Relaxed structures: Fm-3m ScSe(100) on Pnma Ni2Si(001)

4 cells of ScSe(100) on 3 of Ni2Si(001), with [011] along [010]; the film is strained by −4.1% and −4.5% in the plane and +1.1% along its normal. The learned potential PET-MAD placed the film on the substrate, for up to three pairs of terminations. DFT then relaxed up to 6 Å on each side of the interface, with the rest of the substrate held and the rest of the film rigid, and the same atoms of each slab alone.

The interface (48 Ni, 20 Sc, 20 Se and 24 Si atoms), relaxed in r2SCAN+rVV10:
112
Lattice="3.698 0 0 0 14.7385 0 0 0 40.32" pbc="T T F"
Ni 0.925 1.605 6.816
Ni 0.925 6.518 6.816
Ni 0.925 11.431 6.816
Si 0.925 3.96 7.025
Si 0.925 8.873 7.025
Si 0.925 13.786 7.025
Ni 2.772 0.251 7.755
Ni 2.772 5.164 7.755
Ni 2.772 10.076 7.755
Ni 2.773 2.745 8.118
Ni 2.773 7.658 8.118
Ni 2.773 12.57 8.118
Si 0.926 1.534 8.984
Si 0.926 6.447 8.984
Si 0.926 11.36 8.984
Ni 0.924 4.099 9.325
Ni 0.924 9.011 9.325
Ni 0.924 13.924 9.325
Ni 2.775 0.856 10.157
Ni 2.775 5.769 10.157
Ni 2.775 10.681 10.157
Si 2.775 3.449 10.487
Si 2.775 8.362 10.487
Si 2.775 13.275 10.487
Ni 0.925 2.253 11.209
Ni 0.925 7.166 11.209
Ni 0.925 12.079 11.209
Ni 0.925 4.702 11.772
Ni 0.925 9.615 11.772
Ni 0.925 14.528 11.772
Si 2.774 1.026 12.418
Si 2.774 5.939 12.418
Si 2.774 10.852 12.418
Ni 2.774 3.296 12.798
Ni 2.774 8.209 12.798
Ni 2.774 13.122 12.798
Ni 0.925 1.616 13.635
Ni 0.925 6.529 13.635
Ni 0.925 11.442 13.635
Si 0.925 3.886 14.015
Si 0.925 8.799 14.015
Si 0.925 13.712 14.015
Ni 2.774 0.193 14.627
Ni 2.774 5.124 14.638
Ni 2.774 10.02 14.663
Ni 2.774 2.664 15.256
Ni 2.775 7.595 15.283
Ni 2.774 12.458 15.259
Si 0.925 1.413 15.904
Si 0.926 6.38 15.926
Si 0.925 11.225 15.942
Ni 0.926 4.069 16.273
Ni 0.925 13.843 16.268
Ni 0.926 8.933 16.392
Ni 2.775 0.811 17.026
Ni 2.775 5.736 17.059
Ni 2.775 10.62 17.134
Si 2.775 3.426 17.538
Si 2.775 13.271 17.534
Si 2.775 8.368 17.647
Ni 0.926 2.188 18.19
Ni 0.926 12.031 18.209
Ni 0.926 7.038 18.285
Ni 0.926 14.512 18.646
Ni 0.927 4.586 18.681
Ni 0.926 9.59 18.998
Si 2.775 0.994 19.253
Si 2.776 5.698 19.296
Si 2.775 10.933 19.412
Ni 2.776 3.302 19.84
Ni 2.776 7.9 19.841
Ni 2.776 13.246 19.801
Sc 0.927 1.242 21.199
Sc 0.927 4.946 21.347
Sc 0.927 12.247 21.272
Sc 0.927 8.825 21.502
Se 2.776 6.891 22.201
Se 2.776 14.138 22.245
Se 2.776 3.123 22.285
Se 2.776 10.562 22.5
Se 0.928 1.322 25.023
Se 0.928 5.019 24.994
Se 0.928 8.689 25.033
Sc 2.777 3.175 25.087
Sc 2.777 6.857 25.107
Se 0.928 12.378 25.073
Sc 2.777 14.214 25.055
Sc 2.777 10.53 25.167
Sc 0.928 1.325 27.829
Se 2.777 3.168 27.829
Sc 0.928 5.01 27.829
Se 2.777 6.853 27.829
Sc 0.928 8.695 27.829
Se 2.777 10.537 27.829
Sc 0.928 12.379 27.829
Se 2.777 14.222 27.829
Se 0.925 1.312 30.486
Se 0.925 4.997 30.486
Se 0.925 8.682 30.486
Se 0.925 12.366 30.486
Sc 2.776 3.154 30.806
Sc 2.776 6.838 30.806
Sc 2.776 10.523 30.806
Sc 2.776 14.208 30.806
Sc 0.925 1.313 33.079
Sc 0.925 4.998 33.079
Sc 0.925 8.683 33.079
Sc 0.925 12.367 33.079
Se 2.774 3.156 33.605
Se 2.774 6.84 33.605
Se 2.774 10.525 33.605
Se 2.774 14.21 33.605

The strained slab of Fm-3m ScSe(100) alone (20 Sc and 20 Se atoms), relaxed in r2SCAN+rVV10:
40
Lattice="3.698 0 0 0 14.7385 0 0 0 25.6" pbc="T T F"
Se 2.782 3.164 6.729
Se 2.782 6.849 6.729
Se 2.782 10.534 6.728
Se 2.782 14.218 6.728
Sc 0.933 1.322 7.428
Sc 0.933 5.007 7.428
Sc 0.933 8.692 7.428
Sc 0.933 12.376 7.427
Sc 2.782 3.164 9.499
Sc 2.782 6.849 9.499
Sc 2.782 10.534 9.498
Sc 2.782 14.218 9.498
Se 0.933 1.322 10.11
Se 0.933 5.007 10.11
Se 0.933 8.692 10.11
Se 0.933 12.376 10.109
Sc 0.932 1.329 12.812
Se 2.781 3.172 12.812
Sc 0.932 5.014 12.812
Se 2.781 6.856 12.812
Sc 0.932 8.699 12.812
Se 2.781 10.541 12.812
Sc 0.932 12.383 12.812
Se 2.781 14.226 12.812
Se 0.929 1.317 15.468
Se 0.929 5.001 15.468
Se 0.929 8.686 15.468
Se 0.929 12.37 15.468
Sc 2.78 3.158 15.788
Sc 2.78 6.842 15.788
Sc 2.78 10.527 15.788
Sc 2.78 14.212 15.788
Sc 0.93 1.317 18.061
Sc 0.93 5.002 18.061
Sc 0.93 8.687 18.061
Sc 0.93 12.371 18.061
Se 2.778 3.16 18.587
Se 2.778 6.844 18.587
Se 2.778 10.529 18.587
Se 2.778 14.213 18.587

The interface (48 Ni, 20 Sc, 20 Se and 24 Si atoms), relaxed in r2SCAN+rVV10:
112
Lattice="3.698 0 0 0 14.7385 0 0 0 40.32" pbc="T T F"
Ni 0.923 4.707 6.741
Ni 0.923 9.62 6.741
Ni 0.923 14.533 6.741
Si 2.772 0.964 7.224
Si 2.772 5.877 7.224
Si 2.772 10.79 7.224
Ni 2.771 3.278 7.603
Ni 2.771 8.191 7.603
Ni 2.771 13.104 7.603
Ni 0.923 1.688 8.398
Ni 0.923 6.601 8.398
Ni 0.923 11.514 8.398
Si 0.924 3.917 8.823
Si 0.924 8.83 8.823
Si 0.924 13.743 8.823
Ni 2.771 0.258 9.512
Ni 2.771 5.171 9.512
Ni 2.771 10.084 9.512
Ni 2.772 2.707 10.065
Ni 2.772 7.62 10.065
Ni 2.772 12.533 10.065
Si 0.924 1.476 10.703
Si 0.924 6.389 10.703
Si 0.924 11.302 10.703
Ni 0.923 4.104 11.096
Ni 0.923 9.017 11.096
Ni 0.923 13.93 11.096
Ni 2.774 0.84 11.93
Ni 2.774 5.753 11.93
Ni 2.774 10.666 11.93
Si 2.774 3.483 12.31
Si 2.774 8.396 12.31
Si 2.774 13.309 12.31
Ni 0.925 2.246 12.956
Ni 0.925 7.159 12.956
Ni 0.925 12.072 12.956
Ni 0.925 4.702 13.564
Ni 0.925 9.615 13.564
Ni 0.925 14.528 13.564
Si 2.774 1.026 14.211
Si 2.774 5.939 14.211
Si 2.774 10.852 14.211
Ni 2.774 13.115 14.545
Ni 2.774 3.275 14.58
Ni 2.774 8.201 14.597
Ni 0.925 6.519 15.419
Ni 0.925 11.402 15.433
Ni 0.925 1.551 15.462
Si 0.925 8.744 15.848
Si 0.925 13.689 15.78
Si 0.925 3.789 15.874
Ni 2.774 5.057 16.368
Ni 2.774 9.991 16.448
Ni 2.774 0.163 16.454
Ni 2.774 12.451 16.912
Ni 2.774 2.596 17.044
Ni 2.774 7.491 17.117
Si 0.925 5.975 17.594
Si 0.925 11.331 17.743
Si 0.925 1.399 17.805
Ni 0.925 9.104 18.087
Ni 0.925 13.85 18.083
Ni 0.925 3.804 18.257
Ni 2.774 5.457 18.918
Ni 2.774 10.639 18.936
Ni 2.774 0.618 18.962
Si 2.774 13.005 19.094
Si 2.774 8.366 19.276
Si 2.774 3.135 19.424
Ni 0.926 7.051 19.493
Ni 0.925 12.006 20.003
Ni 0.925 1.9 20.109
Sc 2.776 6.633 21.419
Sc 2.777 14.065 21.446
Sc 2.777 10.275 21.477
Sc 2.777 2.992 22.098
Se 0.928 1.046 22.426
Se 0.928 12.186 22.399
Se 0.927 4.886 22.514
Se 0.928 8.498 22.491
Se 2.777 2.941 25.101
Se 2.777 13.995 25.147
Sc 0.928 1.093 25.23
Sc 0.928 4.796 25.209
Se 2.777 6.641 25.191
Sc 0.928 8.489 25.206
Se 2.777 10.324 25.157
Sc 0.928 12.157 25.228
Se 0.928 1.106 27.946
Sc 2.777 2.948 27.946
Se 0.928 4.791 27.946
Sc 2.777 6.633 27.946
Se 0.928 8.475 27.946
Sc 2.777 10.318 27.946
Se 0.928 12.16 27.946
Sc 2.777 14.002 27.946
Se 2.774 2.935 30.603
Se 2.774 6.62 30.603
Se 2.774 10.305 30.603
Se 2.774 13.989 30.603
Sc 0.927 1.092 30.923
Sc 0.927 4.777 30.923
Sc 0.927 8.461 30.923
Sc 0.927 12.146 30.923
Sc 2.775 2.936 33.196
Sc 2.775 6.621 33.196
Sc 2.775 10.305 33.196
Sc 2.775 13.99 33.196
Se 0.925 1.094 33.721
Se 0.925 4.778 33.721
Se 0.925 8.463 33.721
Se 0.925 12.148 33.721

The interface (48 Ni, 20 Sc, 20 Se and 24 Si atoms), relaxed in r2SCAN+rVV10:
112
Lattice="3.698 0 0 0 14.7385 0 0 0 40.32" pbc="T T F"
Ni 2.774 0.114 6.714
Ni 2.774 5.027 6.714
Ni 2.774 9.939 6.714
Ni 2.772 2.608 7.172
Ni 2.772 7.521 7.172
Ni 2.772 12.434 7.172
Si 0.924 1.34 7.488
Si 0.924 6.253 7.488
Si 0.924 11.165 7.488
Ni 0.924 4.005 8.032
Ni 0.924 8.918 8.032
Ni 0.924 13.831 8.032
Ni 2.773 0.775 8.966
Ni 2.773 5.688 8.966
Ni 2.773 10.601 8.966
Si 2.775 3.423 9.278
Si 2.775 8.336 9.278
Si 2.775 13.249 9.278
Ni 0.925 2.183 9.93
Ni 0.925 7.096 9.93
Ni 0.925 12.009 9.93
Ni 0.923 4.636 10.518
Ni 0.923 9.549 10.518
Ni 0.923 14.462 10.518
Si 2.774 0.967 11.196
Si 2.774 5.88 11.196
Si 2.774 10.793 11.196
Ni 2.773 3.257 11.559
Ni 2.773 8.17 11.559
Ni 2.773 13.083 11.559
Ni 0.925 1.616 12.39
Ni 0.925 6.529 12.39
Ni 0.925 11.442 12.39
Si 0.925 3.886 12.77
Si 0.925 8.799 12.77
Si 0.925 13.712 12.77
Ni 2.774 0.21 13.416
Ni 2.774 5.123 13.416
Ni 2.774 10.036 13.416
Ni 2.774 2.667 14.024
Ni 2.774 7.58 14.024
Ni 2.774 12.493 14.024
Si 0.925 6.301 14.648
Si 0.925 1.442 14.694
Si 0.924 11.279 14.691
Ni 0.925 4.028 15.033
Ni 0.925 9.018 15.014
Ni 0.925 13.898 15.038
Ni 2.774 0.875 15.924
Ni 2.774 5.74 15.863
Ni 2.773 10.714 15.922
Si 2.774 3.479 16.309
Si 2.773 8.42 16.273
Si 2.773 13.329 16.287
Ni 0.924 7.173 16.814
Ni 0.925 2.278 16.955
Ni 0.924 12.088 16.968
Ni 0.925 4.732 17.415
Ni 0.924 9.598 17.424
Ni 0.924 14.586 17.435
Si 2.773 5.931 18.146
Si 2.773 1.023 18.281
Si 2.773 10.722 18.252
Ni 2.773 12.996 18.614
Ni 2.774 3.344 18.673
Ni 2.773 8.273 18.65
Ni 0.924 6.605 19.252
Ni 0.924 11.36 19.436
Ni 0.924 1.67 19.455
Si 0.924 13.893 19.528
Si 0.925 4.274 19.641
Si 0.924 8.999 19.682
Sc 2.772 6.743 21.18
Sc 2.772 10.374 21.399
Sc 2.772 3.096 21.542
Sc 2.773 14.121 21.462
Se 0.924 1.254 22.441
Se 0.923 12.226 22.446
Se 0.923 4.953 22.549
Se 0.923 8.536 22.501
Sc 0.921 1.221 25.23
Se 2.77 3.062 25.184
Sc 0.921 4.906 25.248
Se 2.77 6.747 25.215
Sc 0.921 8.586 25.234
Se 2.77 10.429 25.193
Sc 0.921 12.273 25.202
Se 2.77 14.118 25.159
Se 0.922 1.221 27.976
Sc 2.771 3.063 27.976
Se 0.922 4.905 27.976
Sc 2.771 6.748 27.976
Se 0.922 8.59 27.976
Sc 2.771 10.432 27.976
Se 0.922 12.275 27.976
Sc 2.771 14.117 27.976
Se 2.768 3.05 30.633
Se 2.768 6.735 30.633
Se 2.768 10.419 30.633
Se 2.768 14.104 30.633
Sc 0.92 1.207 30.953
Sc 0.92 4.891 30.953
Sc 0.92 8.576 30.953
Sc 0.92 12.261 30.953
Sc 2.768 3.051 33.226
Sc 2.768 6.735 33.226
Sc 2.768 10.42 33.226
Sc 2.768 14.105 33.226
Se 0.919 1.208 33.751
Se 0.919 4.893 33.751
Se 0.919 8.578 33.751
Se 0.919 12.262 33.751
